Relaxed structures from a DFT study of the reaction Ge2H6(g) + Cl* → GeH3* + GeH3Cl(g) (exchange with a surface group; the two bonds swap partners) at a surface Si atom on Cl-covered Si(110)

They can include metastable forms and reference structures, such as a clean host or a free molecule. Learned potentials proposed many of the starting structures, and made any amorphous part.

A slab (Cl12Ge2H18Si60), relaxed in r2SCAN+rVV10 with the first 24 atoms held:
92
Lattice="11.5311 0 0 0 10.8716 0 0 0 27.5" pbc="T T F"
H 0 0.499 6
H 3.844 0.499 6
H 7.687 0.499 6
H 1.922 3.578 6
H 5.766 3.578 6
H 9.609 3.578 6
H 0 5.934 6
H 3.844 5.934 6
H 7.687 5.934 6
H 1.922 9.014 6
H 5.766 9.014 6
H 9.609 9.014 6
Si 0 1.359 7.217
Si 3.844 1.359 7.217
Si 7.687 1.359 7.217
Si 1.922 2.718 7.217
Si 5.766 2.718 7.217
Si 9.609 2.718 7.217
Si 0 6.795 7.217
Si 3.844 6.795 7.217
Si 7.687 6.795 7.217
Si 1.922 8.154 7.217
Si 5.766 8.154 7.217
Si 9.609 8.154 7.217
Si 0.001 -0.001 9.128
Si 3.845 0 9.129
Si 1.922 4.077 9.132
Si 5.767 4.077 9.132
Si 9.609 4.077 9.133
Si 0.001 5.433 9.128
Si 3.846 5.434 9.126
Si 7.688 5.435 9.128
Si 1.922 9.513 9.13
Si 5.767 9.513 9.132
Si 9.611 9.512 9.133
Si 7.689 10.869 9.127
Si 0.001 1.364 11.042
Si 3.845 1.364 11.044
Si 7.689 1.364 11.04
Si 9.611 2.714 11.05
Si 0.003 6.798 11.043
Si 3.845 6.801 11.036
Si 7.689 6.8 11.044
Si 1.923 8.149 11.047
Si 1.923 2.714 11.053
Si 5.766 2.713 11.05
Si 9.612 8.149 11.053
Si 5.767 8.15 11.052
Si 0.002 5.418 12.943
Si 3.845 5.418 12.932
Si 7.689 5.421 12.943
Si 0.001 10.857 12.942
Si 3.846 10.857 12.944
Si 7.69 10.856 12.94
Si 1.924 4.089 12.963
Si 5.768 4.092 12.956
Si 9.611 4.091 12.958
Si 1.924 9.53 12.951
Si 5.768 9.529 12.959
Si 9.612 9.526 12.96
Si 0.002 1.385 14.805
Si 3.847 1.386 14.808
Si 7.689 1.385 14.802
Si 1.924 2.68 14.831
Si 5.768 2.681 14.819
Si 9.611 2.68 14.822
Si 0.004 6.822 14.804
Si 3.844 6.828 14.783
Si 7.689 6.823 14.805
Si 1.922 8.122 14.812
Si 5.767 8.118 14.823
Si 9.612 8.116 14.826
Cl 3.831 5.964 16.64
Cl -0.001 0.541 16.669
Cl 3.857 0.547 16.674
Cl 7.682 0.538 16.665
Cl 1.921 3.424 16.741
Cl 5.772 3.439 16.723
Cl 9.611 3.441 16.724
Cl 0.018 5.985 16.671
Cl 7.688 5.985 16.671
Cl 1.934 8.878 16.715
Cl 5.755 8.859 16.733
Cl 9.613 8.868 16.731
H 3.91 8.303 19.315
H 3.853 4.044 19.36
H 5.899 5.435 19.36
H 1.873 6.901 19.388
Ge 4.573 5.186 20.073
Ge 3.212 7.173 20.065
H 4.869 4.749 21.503
H 2.945 7.64 21.493

A slab (Cl11GeH15Si60), relaxed in r2SCAN+rVV10 with the first 24 atoms held:
87
Lattice="11.5311 0 0 0 10.8716 0 0 0 27.5" pbc="T T F"
H 0 0.499 6
H 3.844 0.499 6
H 7.687 0.499 6
H 1.922 3.578 6
H 5.766 3.578 6
H 9.609 3.578 6
H 0 5.934 6
H 3.844 5.934 6
H 7.687 5.934 6
H 1.922 9.014 6
H 5.766 9.014 6
H 9.609 9.014 6
Si 0 1.359 7.217
Si 3.844 1.359 7.217
Si 7.687 1.359 7.217
Si 1.922 2.718 7.217
Si 5.766 2.718 7.217
Si 9.609 2.718 7.217
Si 0 6.795 7.217
Si 3.844 6.795 7.217
Si 7.687 6.795 7.217
Si 1.922 8.154 7.217
Si 5.766 8.154 7.217
Si 9.609 8.154 7.217
Si 1.921 4.075 9.14
Si 9.612 4.075 9.143
Si 0.001 5.437 9.12
Si 3.844 5.429 9.114
Si 7.685 5.427 9.112
Si 1.925 9.507 9.147
Si 5.764 9.509 9.141
Si 9.608 9.508 9.145
Si 0.001 10.863 9.115
Si 3.845 10.869 9.121
Si 7.687 10.864 9.109
Si 5.763 4.071 9.151
Si 0.003 1.358 11.014
Si 3.846 1.362 11.026
Si 7.684 1.366 10.999
Si 0 6.808 11.023
Si 3.847 6.789 11.018
Si 7.682 6.795 11.009
Si 1.923 2.709 11.066
Si 5.766 2.716 11.095
Si 9.611 2.709 11.072
Si 1.931 8.15 11.087
Si 5.762 8.148 11.072
Si 9.601 8.15 11.082
Si 3.846 0.004 12.929
Si 7.67 0 12.88
Si 0.001 5.411 12.893
Si 3.856 5.389 12.888
Si 7.68 5.405 12.881
Si 0.002 10.834 12.886
Si 1.92 4.08 12.992
Si 9.609 4.085 13.001
Si 1.936 9.518 13.026
Si 5.758 9.53 12.997
Si 9.594 9.538 13.005
Si 5.774 4.053 13.057
Si 11.527 1.342 14.737
Si 7.644 1.384 14.733
Si 3.862 6.769 14.74
Si 7.698 6.816 14.71
Si 3.889 1.404 14.788
Si 11.528 6.79 14.751
Si 1.916 2.637 14.855
Si 9.596 2.631 14.86
Si 1.935 8.058 14.893
Si 5.766 8.089 14.864
Si 9.619 8.1 14.875
Si 5.778 2.747 15.05
Cl 7.784 0.128 16.351
Cl 7.691 5.685 16.419
Cl 0.007 0.236 16.461
Cl 3.802 0.274 16.506
Cl 3.916 5.625 16.453
Cl 11.473 5.713 16.49
Cl 1.797 3.207 16.833
Cl 9.561 3.148 16.862
Cl 1.947 8.579 16.886
Cl 5.743 8.612 16.858
Cl 9.637 8.564 16.886
Ge 5.703 3.024 17.478
H 4.249 3.117 17.893
H 6.284 1.718 17.994
H 6.482 4.186 18.05

A slab (Cl12Ge2H18Si60), relaxed in r2SCAN+rVV10 with the first 24 atoms held:
92
Lattice="11.5311 0 0 0 10.8716 0 0 0 27.5" pbc="T T F"
H 0 0.499 6
H 3.844 0.499 6
H 7.687 0.499 6
H 1.922 3.578 6
H 5.766 3.578 6
H 9.609 3.578 6
H 0 5.934 6
H 3.844 5.934 6
H 7.687 5.934 6
H 1.922 9.014 6
H 5.766 9.014 6
H 9.609 9.014 6
Si 0 1.359 7.217
Si 3.844 1.359 7.217
Si 7.687 1.359 7.217
Si 1.922 2.718 7.217
Si 5.766 2.718 7.217
Si 9.609 2.718 7.217
Si 0 6.795 7.217
Si 3.844 6.795 7.217
Si 7.687 6.795 7.217
Si 1.922 8.154 7.217
Si 5.766 8.154 7.217
Si 9.609 8.154 7.217
Si -0.001 -0.001 9.128
Si 1.922 4.077 9.132
Si 5.765 4.079 9.128
Si 9.609 4.077 9.132
Si 0 5.434 9.127
Si 3.843 5.434 9.128
Si 7.687 5.435 9.129
Si 1.921 9.514 9.131
Si 5.765 9.513 9.133
Si 9.609 9.513 9.131
Si 3.843 10.87 9.128
Si 7.687 10.869 9.126
Si -0.001 1.364 11.042
Si 3.843 1.363 11.042
Si 7.687 1.363 11.037
Si 5.765 2.712 11.042
Si 0 6.798 11.04
Si 3.842 6.8 11.041
Si 7.687 6.8 11.044
Si 1.921 8.149 11.048
Si 9.61 8.148 11.048
Si 1.921 2.713 11.05
Si 9.608 2.714 11.05
Si 5.765 8.148 11.052
Si 5.765 4.095 12.942
Si 0 5.421 12.94
Si 3.842 5.42 12.941
Si 7.687 5.422 12.946
Si -0.001 10.856 12.942
Si 3.843 10.853 12.942
Si 7.688 10.851 12.933
Si 1.921 4.092 12.957
Si 9.609 4.093 12.957
Si 1.92 9.527 12.954
Si 5.765 9.524 12.96
Si 9.61 9.525 12.954
Si -0.001 1.388 14.804
Si 3.842 1.386 14.801
Si 7.688 1.383 14.789
Si 1.921 2.682 14.821
Si 5.767 2.676 14.792
Si 9.607 2.682 14.82
Si -0.001 6.823 14.801
Si 3.842 6.821 14.805
Si 7.687 6.823 14.812
Si 1.922 8.117 14.818
Si 5.764 8.117 14.829
Si 9.609 8.118 14.821
Cl 7.673 0.544 16.654
Cl -0.001 0.555 16.673
Cl 3.859 0.565 16.676
Cl 1.925 3.438 16.724
Cl 9.594 3.435 16.725
Cl 5.779 3.464 16.684
Cl 3.835 5.986 16.673
Cl 7.695 6 16.686
Cl 11.529 5.979 16.666
Cl 1.927 8.887 16.716
Cl 5.755 8.873 16.733
Cl 9.614 8.882 16.721
H 5.737 1.082 19.331
H 3.687 3.906 19.305
H 7.721 2.556 19.353
H 5.672 5.368 19.425
Ge 6.406 2.242 20.058
Ge 4.973 4.178 20.077
H 6.717 1.803 21.485
H 4.606 4.559 21.507
